Relaxed point defects in SbCd2BiO6 (P21)

Each is one defect in a periodic cell, named by the atoms that it adds and removes. Nearby atoms may have rearranged, and its site needn't be the most stable one. Unless it was free, the lattice is the bulk crystal's, which may come from another functional.

One O vacancy (Bi8Cd16O47Sb8, charge +2), loosely relaxed in r2SCAN:
79
Lattice="-11.115 0 0.0264 -5.5102 5.8528 -8.1793 -5.5102 -5.8528 -8.1793" pbc="T T T"
Cd -17.919 -0.025 -14.226
Cd -12.428 -0.014 -14.179
O -10.618 -1.362 -13.598
O -16.063 -1.269 -13.587
O -14.597 2.38 -12.457
O -9.009 2.405 -12.506
Cd -12.368 -2.742 -12.428
Cd -9.811 0.242 -12.266
O -18.742 -0.579 -12.175
Cd -15.167 0.199 -12.133
O -13.023 -0.573 -12.027
O -11.463 1.614 -10.992
O -17.077 1.646 -10.939
Sb -18.069 0.023 -10.491
Cd -9.706 -2.966 -10.358
Cd -15.29 -2.919 -10.351
O -10.65 -0.936 -10.403
O -16.31 -0.849 -10.364
Cd -9.671 2.919 -10.383
Sb -12.404 0.03 -10.259
Cd -15.192 2.945 -10.349
O -14.032 1.102 -9.817
O -8.402 1.135 -9.771
O -13.598 -1.458 -9.495
O -7.808 -1.414 -9.48
O -13.496 4.341 -9.453
O -7.873 4.259 -9.494
O -6.287 -5.467 -8.365
O -11.82 0.347 -8.363
O -11.815 -5.433 -8.329
Bi -15.041 -0.312 -8.305
Bi -9.589 -0.325 -8.322
Bi -9.606 5.54 -8.341
Bi -15.156 5.554 -8.319
Bi -12.542 -3.235 -7.977
Bi -6.991 -3.248 -7.985
O -15.924 -2.489 -7.97
O -10.24 -2.546 -7.991
Bi -12.513 2.603 -7.986
Bi -7.011 2.656 -8.023
O -15.886 3.289 -7.982
O -10.247 3.28 -7.974
O -8.661 -4.481 -6.759
O -14.175 -4.381 -6.802
O -8.617 1.349 -6.774
O -14.148 1.356 -6.808
O -13.745 -1.684 -6.641
O -8.028 -1.844 -6.484
O -7.969 3.934 -6.531
O -13.6 3.955 -6.475
Sb -9.69 -2.901 -6.07
Sb -4.162 -2.865 -6.102
Sb -9.675 2.925 -6.076
Sb -4.138 2.899 -6.12
O -5.879 -3.876 -5.959
O -5.859 1.892 -6.017
O -11.489 -3.795 -5.945
Cd -12.417 -0.021 -5.936
O -11.423 1.988 -5.938
Cd -6.977 0.008 -5.796
O -10.588 -1.266 -5.389
O -5.113 -1.297 -5.347
O -3.549 2.349 -4.315
O -9.053 2.4 -4.28
Cd -12.511 3.059 -4.251
Cd -12.447 -2.704 -4.174
Cd -6.904 -2.743 -4.205
Cd -9.747 0.234 -3.922
Cd -4.167 0.182 -3.943
O -13.102 -0.578 -3.824
O -7.61 -0.601 -3.779
O -11.581 1.639 -2.772
O -6.033 1.622 -2.777
O -10.715 -0.916 -2.178
O -5.185 -0.933 -2.171
Sb -12.476 0.012 -2.048
Sb -6.944 0.021 -2.039
O -3.034 1.033 -1.696
O -8.572 1.109 -1.606

One Cd vacancy (Bi8Cd15O48Sb8, charge -2), loosely relaxed in r2SCAN:
79
Lattice="-11.115 0 0.0264 -5.5102 5.8528 -8.1793 -5.5102 -5.8528 -8.1793" pbc="T T T"
Cd -12.406 -0.009 -14.187
O -10.578 -1.3 -13.603
O -16.059 -1.385 -13.531
Cd -17.937 -2.477 -12.583
O -14.652 2.419 -12.458
O -9.123 2.388 -12.464
Cd -12.394 -2.681 -12.409
Cd -15.345 0.241 -12.253
Cd -9.548 0.168 -12.281
O -13.09 -0.509 -12.072
O -18.578 -0.454 -11.968
O -11.587 1.694 -10.897
O -17.129 1.728 -10.784
O -10.672 -0.887 -10.46
Cd -15.257 -2.933 -10.383
Cd -9.673 -2.921 -10.374
O -16.226 -0.885 -10.398
Sb -12.453 0.023 -10.28
Cd -15.24 2.935 -10.315
Cd -9.714 2.89 -10.336
Sb -18.001 0.03 -10.197
O -14.089 1.091 -9.836
O -8.522 1.1 -9.764
O -13.494 -1.549 -9.573
O -7.941 -1.53 -9.498
O -13.44 4.324 -9.542
O -7.9 4.321 -9.529
O -6.212 -5.476 -8.359
O -11.764 -5.434 -8.448
Bi -15.112 -0.319 -8.363
O -11.857 0.358 -8.374
Bi -9.639 -0.321 -8.329
O -6.251 0.355 -8.335
Bi -15.046 5.547 -8.254
Bi -9.624 5.536 -8.321
Bi -7.025 -3.239 -8.015
O -10.281 -2.585 -8.011
O -15.954 -2.495 -7.951
Bi -12.522 2.637 -7.952
Bi -6.964 2.602 -8.041
O -15.85 3.281 -7.976
O -10.266 3.271 -7.98
Bi -12.554 -3.398 -7.81
O -8.683 -4.489 -6.755
O -14.348 -4.435 -6.783
O -14.196 1.34 -6.767
O -8.62 1.352 -6.796
O -8.025 -1.882 -6.483
O -13.622 3.975 -6.475
O -7.994 3.952 -6.482
O -13.657 -1.861 -6.421
Sb -9.713 -2.883 -6.092
Sb -4.212 -2.878 -6.08
Sb -9.653 2.904 -6.07
Sb -4.119 2.92 -6.099
Cd -6.891 -0.009 -5.988
O -11.415 1.953 -5.957
O -11.448 -3.798 -5.881
O -5.956 -3.828 -5.924
Cd -12.472 -0.024 -5.939
O -5.866 1.986 -5.947
O -10.529 -1.164 -5.529
O -5.077 -1.251 -5.367
O -9.017 2.32 -4.284
O -3.479 2.404 -4.3
Cd -12.556 -2.829 -4.165
Cd -6.958 -2.727 -4.173
Cd -9.731 0.203 -3.956
Cd -4.127 0.228 -3.954
O -7.561 -0.554 -3.871
O -13.083 -0.594 -3.83
O -5.973 1.617 -2.875
O -11.607 1.676 -2.773
O -10.7 -0.905 -2.222
O -5.153 -0.937 -2.234
Sb -12.454 0.026 -2.054
Sb -6.904 0.036 -2.109
O -8.545 1.087 -1.632
O -3.013 1.06 -1.648

One Bi vacancy (Bi7Cd16O48Sb8, charge -3), loosely relaxed in r2SCAN:
79
Lattice="-11.115 0 0.0264 -5.5102 5.8528 -8.1793 -5.5102 -5.8528 -8.1793" pbc="T T T"
Cd -17.792 -0.093 -14.274
Cd -12.464 0.037 -14.209
O -10.538 -1.241 -13.594
O -16.098 -1.317 -13.442
Cd -12.422 -2.686 -12.406
O -14.552 2.438 -12.446
O -9.114 2.52 -12.431
Cd -17.957 -2.722 -12.325
O -18.605 -0.52 -12.079
Cd -15.215 0.247 -12.072
Cd -9.666 0.294 -12.116
O -13.035 -0.492 -12.048
O -17.044 1.612 -10.989
O -11.508 1.643 -10.763
Cd -15.225 -2.945 -10.357
O -16.275 -0.968 -10.384
O -10.701 -0.964 -10.423
Cd -9.739 -3.038 -10.3
Sb -18.001 0.016 -10.278
Cd -15.265 2.925 -10.329
Sb -12.453 -0.01 -10.219
Cd -9.624 3.114 -10.135
O -14.132 1.022 -9.853
O -8.529 1.082 -9.919
O -8.336 -4.627 -9.72
O -7.665 4.133 -9.682
O -13.473 -1.593 -9.563
O -7.965 -1.536 -9.597
O -13.49 4.25 -9.584
O -11.916 -5.528 -8.402
Bi -9.574 -0.335 -8.364
O -6.274 0.376 -8.404
O -6.199 -5.469 -8.316
Bi -15.206 -0.378 -8.259
O -11.877 0.31 -8.302
Bi -15.099 5.558 -8.337
Bi -7.127 -3.318 -8.062
Bi -12.534 -3.34 -7.984
O -15.801 -2.638 -8.005
O -10.363 -2.525 -7.963
Bi -12.485 2.601 -7.996
Bi -6.977 2.659 -7.99
O -15.878 3.313 -7.948
O -10.33 3.303 -7.94
O -8.603 -4.387 -6.755
O -14.226 1.38 -6.765
O -8.675 1.375 -6.803
O -14.229 -4.508 -6.687
O -8.186 -1.722 -6.629
O -13.56 -1.913 -6.453
O -13.578 3.984 -6.501
O -7.953 3.927 -6.382
Sb -9.703 -2.892 -6.061
Sb -4.153 -2.896 -6.103
Sb -9.691 2.978 -6.093
Sb -4.121 2.964 -6.079
Cd -12.476 -0.015 -5.971
Cd -6.951 0 -5.951
O -11.435 -3.881 -5.908
O -11.452 2 -5.909
O -5.846 1.981 -5.904
O -5.926 -3.754 -5.825
O -4.939 -1.087 -5.749
O -10.685 -1.324 -5.318
O -9.067 2.395 -4.304
O -3.51 2.419 -4.283
Cd -12.521 -2.689 -4.151
Cd -4.198 0.222 -4.051
Cd -6.858 -2.68 -3.998
O -7.69 -0.492 -3.893
Cd -9.802 0.255 -3.948
O -13.153 -0.461 -3.84
O -11.503 1.597 -2.788
O -6.017 1.61 -2.81
O -5.413 -1.143 -2.709
O -10.707 -0.896 -2.174
Sb -6.916 -0.023 -2.1
Sb -1.394 0.012 -2.038
O -8.573 1.063 -1.673

One Sb vacancy (Bi8Cd16O48Sb7, charge -5), loosely relaxed in r2SCAN:
79
Lattice="-11.115 0 0.0264 -5.5102 5.8528 -8.1793 -5.5102 -5.8528 -8.1793" pbc="T T T"
Cd -17.906 -0.142 -14.38
Cd -12.457 -0.058 -14.123
O -15.842 -1.068 -13.955
O -10.518 -1.302 -13.556
Cd -12.388 -2.645 -12.481
O -14.574 2.315 -12.503
O -9.06 2.378 -12.467
O -18.26 -0.343 -12.27
O -13.065 -0.555 -12.014
Cd -9.24 0.122 -12.039
Cd -16.026 0.366 -12.004
Cd -18.022 -2.336 -11.532
O -11.748 1.825 -10.851
O -11.793 -3.98 -10.688
O -17.011 2.085 -10.664
O -10.65 -0.812 -10.498
Cd -9.866 -3.031 -10.379
Cd -15.006 -2.938 -10.382
O -16.11 -1.101 -10.369
Cd -15.014 2.991 -10.415
Cd -9.88 2.999 -10.438
Sb -12.45 0.059 -10.265
O -8.662 1.239 -9.897
O -14.1 1.05 -9.755
O -7.944 4.298 -9.744
O -8.149 -1.896 -9.614
O -13.314 -1.57 -9.461
O -13.419 4.32 -9.544
Bi -6.945 2.272 -8.776
Bi -9.377 -0.288 -8.555
Bi -15.437 -0.372 -8.451
O -11.728 -5.518 -8.362
O -6.322 -5.535 -8.35
O -11.733 0.387 -8.372
O -6.412 0.2 -8.156
Bi -15.231 5.431 -8.25
Bi -9.505 5.477 -8.247
Bi -7.083 -3.234 -8.088
O -10.299 3.296 -8.097
Bi -12.595 -3.199 -8.002
O -15.785 -2.604 -7.96
Bi -12.532 2.525 -7.953
O -10.487 -2.516 -7.879
O -15.929 3.118 -7.884
O -8.69 -4.414 -6.898
O -14.302 -4.592 -6.751
O -8.81 1.262 -6.759
O -14.131 1.339 -6.658
O -13.732 4.039 -6.686
O -7.935 3.891 -6.609
O -8.08 -1.895 -6.454
O -13.56 -1.957 -6.363
Sb -9.633 2.958 -6.177
Sb -4.168 -2.996 -6.092
Sb -9.757 -2.91 -6.051
Cd -12.35 0.001 -6.051
Cd -6.981 0.102 -6.009
O -11.435 2.124 -5.955
Sb -4.098 2.901 -6.025
O -5.91 -3.937 -5.922
O -11.423 -3.93 -5.771
O -5.105 -1.384 -5.406
O -5.58 1.735 -5.411
O -10.632 -1.301 -5.281
Cd -6.928 -2.666 -4.328
O -9.051 2.432 -4.344
Cd -4.108 0.265 -4.205
O -3.33 2.536 -4.221
Cd -12.519 -2.676 -4.144
Cd -9.768 0.305 -3.973
O -13.07 -0.416 -3.916
O -7.589 -0.444 -3.864
O -11.497 1.661 -2.673
O -5.155 -0.746 -2.394
O -10.715 -0.888 -2.22
Sb -12.475 0.035 -2.081
Sb -6.933 0.054 -2.061
O -8.618 1.006 -1.557
O -2.94 1.12 -1.6

One Sb vacancy (Bi8Cd16O48Sb7, charge -4, atomic moments summing to 0.9 μB), loosely relaxed in r2SCAN:
79
Lattice="-11.115 0 0.0264 -5.5102 5.8528 -8.1793 -5.5102 -5.8528 -8.1793" pbc="T T T"
Cd -17.908 -0.172 -14.375
Cd -12.453 -0.097 -14.15
O -15.802 -1.081 -13.988
O -10.526 -1.305 -13.544
O -14.587 2.308 -12.503
O -9.069 2.359 -12.465
Cd -12.394 -2.656 -12.441
O -18.244 -0.333 -12.266
Cd -9.234 0.11 -12.065
O -13.067 -0.555 -12.031
Cd -16.004 0.374 -12.014
Cd -18.025 -2.323 -11.509
O -11.767 1.838 -10.841
O -11.777 -3.978 -10.655
O -17.019 2.132 -10.633
O -10.634 -0.788 -10.51
Cd -9.84 -3.031 -10.377
Cd -15.031 -2.943 -10.396
O -16.104 -1.08 -10.372
Cd -15.007 3.017 -10.43
Cd -9.886 2.993 -10.449
Sb -12.448 0.061 -10.284
O -14.116 1.05 -9.765
O -8.616 1.287 -9.834
O -7.883 4.242 -9.716
O -8.138 -1.879 -9.595
O -13.331 -1.559 -9.474
O -13.418 4.325 -9.531
Bi -6.932 2.335 -8.779
Bi -15.369 -0.367 -8.471
Bi -9.409 -0.293 -8.545
O -6.317 -5.533 -8.351
O -11.75 0.379 -8.384
O -11.733 -5.523 -8.342
Bi -15.219 5.467 -8.248
Bi -9.54 5.485 -8.234
Bi -7.075 -3.248 -8.069
O -6.297 0.372 -8.114
O -10.31 3.28 -8.112
Bi -12.599 -3.205 -8.001
O -15.794 -2.606 -7.958
Bi -12.53 2.523 -7.97
O -10.488 -2.519 -7.886
O -16.025 3.144 -7.878
O -8.697 -4.424 -6.897
O -8.811 1.229 -6.768
O -14.299 -4.595 -6.748
O -14.186 1.326 -6.69
O -7.906 3.818 -6.692
O -13.772 4.025 -6.709
O -8.081 -1.892 -6.455
O -13.573 -1.955 -6.363
Sb -9.633 2.928 -6.201
Sb -4.178 -2.998 -6.092
Sb -9.762 -2.911 -6.055
Cd -12.381 0.007 -6.032
Cd -6.971 0.098 -6
O -11.444 2.112 -5.972
Sb -4.125 2.893 -6.015
O -5.919 -3.951 -5.932
O -11.423 -3.944 -5.775
O -5.117 -1.394 -5.389
O -5.595 1.736 -5.37
O -10.646 -1.305 -5.288
O -9.05 2.43 -4.361
Cd -6.934 -2.673 -4.337
Cd -12.525 -2.691 -4.163
Cd -4.117 0.262 -4.187
O -3.316 2.535 -4.229
Cd -9.761 0.297 -3.993
O -13.085 -0.443 -3.894
O -7.585 -0.444 -3.854
O -11.5 1.666 -2.682
O -5.148 -0.749 -2.367
O -10.693 -0.869 -2.225
Sb -12.456 0.035 -2.082
Sb -6.93 0.055 -2.056
O -2.945 1.078 -1.614
O -8.606 1.023 -1.543

One interstitial O atom (Bi8Cd16O49Sb8, charge -2), loosely relaxed in r2SCAN:
81
Lattice="-11.115 0 0.0264 -5.5102 5.8528 -8.1793 -5.5102 -5.8528 -8.1793" pbc="T T T"
Cd -17.969 0.065 -14.218
Cd -12.469 0.023 -13.95
O -10.605 -1.287 -13.647
O -16.209 -1.302 -13.415
O -9.082 2.418 -12.456
Cd -18.03 -2.662 -12.381
O -14.621 2.39 -12.398
Cd -12.46 -2.788 -12.282
Cd -9.666 0.182 -12.257
Cd -15.253 0.219 -12.077
O -13.184 -0.713 -11.98
O -18.62 -0.446 -12.018
O -11.622 1.338 -11.612
O -17.046 1.659 -10.852
Cd -15.314 -2.977 -10.353
O -10.666 -0.981 -10.426
O -16.261 -0.903 -10.352
Cd -9.933 2.79 -10.39
Cd -9.63 -2.94 -10.316
Sb -12.375 0.014 -10.277
Cd -15.211 2.905 -10.269
Sb -6.898 0.038 -10.221
O -8.443 1.177 -9.761
O -13.615 -1.635 -9.668
O -13.954 1.082 -9.748
O -7.906 -1.528 -9.557
O -7.953 4.293 -9.555
O -13.396 4.228 -9.519
O -11.16 1.343 -9.175
O -6.246 -5.477 -8.403
O -11.843 -5.491 -8.316
Bi -15.131 -0.367 -8.324
Bi -9.747 -0.206 -8.34
O -6.249 0.388 -8.313
Bi -15.194 5.561 -8.253
Bi -9.607 5.57 -8.339
Bi -12.453 -2.844 -8.062
O -12.014 -0.637 -8.08
Bi -7.032 -3.261 -7.98
O -10.15 -2.675 -7.972
O -15.917 -2.563 -7.986
Bi -7.067 2.634 -8.027
O -15.843 3.235 -7.952
Bi -12.569 2.644 -7.932
O -10.476 3.518 -7.828
O -8.721 1.465 -6.835
O -14.377 -4.601 -6.689
O -8.661 -4.529 -6.675
O -14.313 1.287 -6.652
O -8.139 4.068 -6.527
O -13.698 -1.905 -6.449
O -7.984 -1.927 -6.375
O -13.632 3.977 -6.337
O -5.947 -3.864 -6.06
Sb -4.19 -2.96 -6.098
Sb -4.193 2.905 -6.061
Sb -9.696 -2.924 -6.03
Cd -6.936 0.007 -6.031
Sb -9.747 2.996 -6.03
O -11.477 -3.774 -5.851
Cd -12.469 -0.036 -5.919
O -11.452 1.965 -5.906
O -5.969 2.01 -5.868
O -5.108 -1.316 -5.408
O -10.524 -1.23 -5.432
Cd -6.933 -2.654 -4.276
O -9.102 2.353 -4.286
O -3.584 2.379 -4.254
Cd -12.53 -2.777 -4.092
Cd -4.172 0.17 -3.988
O -13.123 -0.593 -3.855
Cd -9.704 0.186 -3.918
O -7.512 -0.492 -3.836
O -11.609 1.622 -2.801
O -6.042 1.676 -2.628
O -10.767 -0.981 -2.238
O -5.169 -0.935 -2.226
Sb -12.49 -0.012 -2.077
Sb -6.931 0.018 -2.007
O -8.664 0.968 -1.678
O -3 1.052 -1.71

One interstitial O atom (Bi8Cd16O49Sb8, charge -1, atomic moments summing to 0.9 μB), loosely relaxed in r2SCAN:
81
Lattice="-11.115 0 0.0264 -5.5102 5.8528 -8.1793 -5.5102 -5.8528 -8.1793" pbc="T T T"
Cd -17.967 0.051 -14.188
Cd -12.458 -0.02 -14.049
O -10.575 -1.274 -13.646
O -16.193 -1.299 -13.436
O -9.073 2.383 -12.453
Cd -18.01 -2.689 -12.382
O -14.609 2.409 -12.4
Cd -12.477 -2.774 -12.287
Cd -9.653 0.162 -12.214
Cd -15.254 0.22 -12.072
O -13.139 -0.648 -11.999
O -18.618 -0.502 -12.01
O -11.634 1.356 -11.52
O -17.032 1.622 -10.891
O -10.68 -0.991 -10.44
Cd -9.75 2.912 -10.366
Cd -15.339 -3.002 -10.346
Cd -9.642 -2.953 -10.323
O -16.271 -0.939 -10.346
Cd -15.219 2.896 -10.266
Sb -12.43 -0.079 -10.209
Sb -18.002 0.02 -10.199
O -13.992 1.049 -9.772
O -8.444 1.149 -9.8
O -13.632 -1.69 -9.694
O -7.946 -1.51 -9.513
O -13.392 4.237 -9.486
O -7.974 4.29 -9.534
O -11.172 1.416 -9.394
O -6.264 -5.494 -8.377
Bi -9.733 -0.224 -8.396
O -11.849 -5.446 -8.308
Bi -15.144 -0.379 -8.305
O -6.242 0.387 -8.317
Bi -9.621 5.585 -8.319
O -12.071 -0.513 -8.16
Bi -15.184 5.548 -8.249
Bi -7.034 -3.26 -7.963
Bi -12.468 -2.919 -8.036
O -15.933 -2.572 -7.952
O -10.181 -2.611 -7.963
Bi -7.045 2.622 -7.998
Bi -12.573 2.644 -7.941
O -15.841 3.233 -7.949
O -10.468 3.488 -7.849
O -8.71 1.451 -6.844
O -14.31 -4.546 -6.737
O -8.67 -4.504 -6.688
O -14.315 1.288 -6.662
O -13.697 -1.88 -6.454
O -8.128 4.042 -6.515
O -7.985 -1.912 -6.382
O -13.621 3.973 -6.392
Sb -4.181 -2.961 -6.084
Sb -4.183 2.908 -6.062
O -5.938 -3.888 -5.993
Sb -9.698 -2.901 -6.027
Cd -6.94 0.015 -6.012
Sb -9.748 2.98 -6.037
O -11.474 -3.775 -5.868
Cd -12.476 -0.035 -5.915
O -11.457 1.959 -5.913
O -5.968 2.022 -5.873
O -5.107 -1.325 -5.383
O -10.541 -1.217 -5.433
Cd -6.937 -2.621 -4.271
O -9.108 2.352 -4.288
O -3.571 2.376 -4.259
Cd -12.508 -2.781 -4.104
Cd -4.157 0.174 -3.996
Cd -9.722 0.185 -3.905
O -13.127 -0.614 -3.836
O -7.521 -0.483 -3.824
O -11.613 1.597 -2.798
O -6.077 1.715 -2.602
O -10.773 -0.992 -2.21
O -5.17 -0.894 -2.218
Sb -12.5 -0.023 -2.058
Sb -6.936 0.034 -2.004
O -8.674 0.962 -1.668
O -3.005 1.054 -1.685

One interstitial Cd atom (Bi8Cd17O48Sb8, charge +2), loosely relaxed in r2SCAN:
81
Lattice="-11.115 0 0.0264 -5.5102 5.8528 -8.1793 -5.5102 -5.8528 -8.1793" pbc="T T T"
Cd -17.908 -0.013 -14.245
Cd -12.417 0.046 -14.218
O -16.14 -1.352 -13.585
O -10.445 -1.233 -13.549
Cd -9.805 0.745 -12.592
Cd -12.446 -2.724 -12.492
Cd -17.753 -2.728 -12.435
O -14.67 2.316 -12.432
Cd -15.141 0.131 -12.236
O -13.004 -0.576 -12.083
O -18.614 -0.342 -12.1
Cd -9.171 -1.677 -11.52
O -11.409 1.499 -11.057
O -17.197 -3.964 -10.672
O -17.271 1.934 -10.666
O -16.26 -0.766 -10.499
Cd -15.228 -2.866 -10.364
Cd -15.273 2.957 -10.354
O -10.815 -1.198 -10.251
Sb -12.427 -0.032 -10.269
Sb -18.009 0.15 -10.261
Cd -9.672 2.929 -10.31
O -8.656 1.021 -9.927
O -13.978 1.15 -9.87
O -8.549 -4.701 -9.727
Cd -10.293 -3.429 -9.728
O -7.908 -1.501 -9.646
O -7.897 4.399 -9.554
O -13.564 -1.513 -9.54
O -13.515 4.323 -9.544
O -11.744 -5.367 -8.458
Bi -15.186 -0.221 -8.356
O -11.785 0.4 -8.401
O -6.346 0.394 -8.375
Bi -15.16 5.617 -8.378
O -6.282 -5.412 -8.304
Bi -9.586 -0.288 -8.317
Bi -9.536 5.454 -8.291
Bi -7.044 -3.166 -8.105
Bi -12.527 2.6 -8.067
Bi -6.938 2.631 -8.065
O -15.923 -2.479 -8.021
O -10.229 3.249 -8.01
O -15.877 3.393 -8.037
Bi -12.725 -3.184 -7.892
O -10.489 -2.447 -7.827
O -14.164 1.44 -6.926
O -8.727 -4.464 -6.774
O -8.626 1.347 -6.793
O -14.332 -4.342 -6.646
O -13.652 -1.695 -6.576
O -13.57 4.035 -6.562
O -8.162 -1.834 -6.522
O -8.037 3.996 -6.466
Sb -15.21 2.962 -6.186
Sb -4.223 -2.657 -6.132
Sb -9.666 2.895 -6.115
Sb -9.764 -2.917 -6.026
Cd -12.423 0.021 -5.985
Cd -6.954 0.014 -5.979
O -11.42 1.968 -5.997
O -5.853 2.071 -6.027
O -11.545 -3.843 -5.865
O -5.885 -3.723 -5.829
O -4.974 -0.917 -5.705
O -10.677 -1.328 -5.247
O -3.396 2.365 -4.451
O -3.564 -3.021 -4.308
O -9.124 2.347 -4.295
Cd -7.027 -2.827 -4.097
Cd -12.468 -2.577 -4.134
Cd -9.649 0.175 -3.974
Cd -4.163 0.234 -3.982
O -7.538 -0.669 -3.883
O -13.079 -0.343 -3.832
O -6.038 1.513 -3.024
O -5.157 -0.94 -2.222
O -10.721 -0.776 -2.196
Sb -6.927 -0.033 -2.116
Sb -12.492 0.134 -2.027
O -8.528 1.101 -1.7

One interstitial Bi atom (Bi9Cd16O48Sb8, charge +5), loosely relaxed in r2SCAN:
81
Lattice="-11.115 0 0.0264 -5.5102 5.8528 -8.1793 -5.5102 -5.8528 -8.1793" pbc="T T T"
Cd -17.884 -0.069 -14.279
Cd -12.465 0.045 -14.258
O -16.138 -1.357 -13.601
O -10.477 -1.389 -13.63
O -14.682 2.29 -12.455
Cd -17.714 -2.762 -12.356
Bi -9.806 0.842 -12.415
Cd -15.158 0.115 -12.272
O -18.569 -0.529 -12.162
O -12.99 -0.524 -12.089
Cd -9.237 -1.836 -11.604
O -11.392 1.576 -11.002
O -17.256 1.85 -10.763
O -17.193 -3.951 -10.553
O -16.232 -0.807 -10.498
Cd -15.129 -2.925 -10.368
Sb -18.011 0.091 -10.358
Cd -15.306 2.93 -10.383
O -10.814 -1.137 -10.276
Sb -12.432 0.001 -10.269
O -8.702 0.985 -10.179
Cd -9.614 3.032 -10.193
Cd -10.355 -3.44 -9.703
O -7.966 -1.565 -9.736
O -13.851 1.304 -9.744
O -8.508 -4.657 -9.633
O -13.579 -1.423 -9.499
O -13.218 4.056 -9.533
O -7.882 4.409 -9.491
O -11.699 -5.34 -8.453
Bi -15.281 -0.264 -8.397
Bi -9.535 -0.317 -8.385
O -6.506 0.312 -8.445
O -11.716 0.582 -8.42
O -6.239 -5.416 -8.267
Bi -7.07 -3.141 -8.268
Bi -15.217 5.597 -8.319
Bi -9.531 5.53 -8.24
Bi -12.568 2.563 -8.076
Bi -6.943 2.587 -8.072
O -15.867 3.322 -8.1
O -15.901 -2.487 -8.044
O -10.533 3.307 -8.043
Bi -12.738 -3.202 -7.819
O -10.547 -2.386 -7.828
O -14.097 1.413 -7.044
O -8.731 1.372 -6.902
O -8.769 -4.459 -6.823
O -13.559 3.975 -6.739
O -14.372 -4.35 -6.561
O -8.211 -1.818 -6.595
O -13.659 -1.685 -6.539
O -8.096 3.957 -6.511
Sb -15.231 2.882 -6.251
Sb -4.249 -2.622 -6.151
O -5.869 1.956 -6.117
Sb -9.737 2.881 -6.129
Sb -9.782 -2.91 -6.038
Cd -7.036 -0.017 -5.969
O -11.513 1.997 -6.008
O -11.575 -3.845 -5.905
Cd -12.396 0.01 -5.945
O -5.012 -0.899 -5.761
O -5.79 -3.795 -5.643
O -10.68 -1.341 -5.217
O -3.342 2.268 -4.567
Cd -6.948 3.121 -4.391
O -3.586 -2.955 -4.265
O -9.154 2.303 -4.327
Cd -7.076 -2.826 -4.056
Cd -12.439 -2.565 -4.133
Cd -4.156 0.216 -4.027
Cd -9.643 0.14 -3.931
O -7.54 -0.698 -3.831
O -13.064 -0.341 -3.799
O -6.071 1.545 -3.033
O -10.708 -0.807 -2.154
O -5.058 -0.847 -2.247
Sb -6.856 -0.053 -2.098
Sb -12.478 0.107 -2.004
O -8.533 0.941 -1.688

One interstitial Bi atom (Bi9Cd16O48Sb8, charge +3), loosely relaxed in r2SCAN:
81
Lattice="-11.115 0 0.0264 -5.5102 5.8528 -8.1793 -5.5102 -5.8528 -8.1793" pbc="T T T"
Cd -12.256 -0.074 -14.165
Cd -17.98 -0.034 -14.108
O -15.949 -0.907 -13.995
O -10.523 -1.361 -13.428
O -14.467 2.297 -12.552
O -9.008 2.385 -12.492
Cd -18.035 -2.876 -12.264
Cd -12.379 -2.679 -12.314
Cd -15.164 0.128 -12.159
Cd -9.573 0.181 -12.095
O -18.549 -0.723 -12.028
O -12.971 -0.458 -12.029
O -17.048 1.472 -11.15
O -11.382 1.618 -10.904
O -11.61 -4.002 -10.693
Cd -9.625 -2.975 -10.392
O -16.149 -0.985 -10.39
Cd -15.197 -2.991 -10.307
O -10.608 -0.933 -10.335
Sb -17.925 -0.086 -10.262
Cd -9.559 2.951 -10.303
Sb -12.365 0.009 -10.227
O -8.452 1.005 -9.916
Cd -15.694 2.378 -9.754
O -13.961 1.097 -9.736
O -13.451 4.301 -9.722
O -7.856 -1.607 -9.534
O -13.4 -1.547 -9.533
O -7.93 4.316 -9.534
O -11.793 -5.563 -8.414
O -6.137 -5.465 -8.405
Bi -9.556 -0.314 -8.398
O -6.143 0.416 -8.446
Bi -15.03 -0.463 -8.291
O -11.745 0.399 -8.317
Bi -15.072 5.519 -8.299
Bi -9.534 5.612 -8.237
Bi -12.416 -3.314 -8.102
Bi -6.94 -3.294 -8.105
O -10.303 3.337 -8.071
O -15.772 -2.671 -7.994
O -10.178 -2.57 -8.031
Bi -12.564 2.633 -8.03
Bi -7.069 2.628 -7.94
O -15.97 3.33 -7.827
O -8.533 -4.514 -6.861
O -14.104 -4.552 -6.788
O -14.202 1.356 -6.79
O -8.719 1.48 -6.669
O -8.04 4.139 -6.66
O -13.541 -1.875 -6.537
O -13.652 3.972 -6.512
O -7.883 -1.967 -6.405
Sb -9.612 -2.974 -6.165
Sb -9.717 3.16 -6.166
Sb -15.112 -2.998 -6.134
Cd -6.841 -0.009 -6.125
O -11.369 -3.853 -6.002
Cd -12.406 -0.013 -6.026
Sb -4.146 2.889 -6.032
O -5.759 -3.95 -5.883
O -5.935 1.991 -5.882
O -11.411 2.124 -5.869
O -5.029 -1.393 -5.499
O -10.451 -1.29 -5.395
Cd -9.801 0.762 -4.481
Cd -12.427 -2.778 -4.276
O -3.522 2.236 -4.285
O -9.114 2.875 -4.319
Bi -6.594 -2.713 -4.246
Cd -4.021 0.073 -4.083
O -7.677 -0.152 -3.975
O -12.997 -0.622 -3.89
Cd -9.266 -1.634 -3.394
O -11.382 1.443 -2.891
O -5.313 -0.984 -2.613
Sb -12.415 -0.067 -2.076
Sb -6.903 0.096 -2.135
O -10.819 -1.237 -2.029
O -2.821 1.127 -1.661
O -8.568 1.063 -1.584
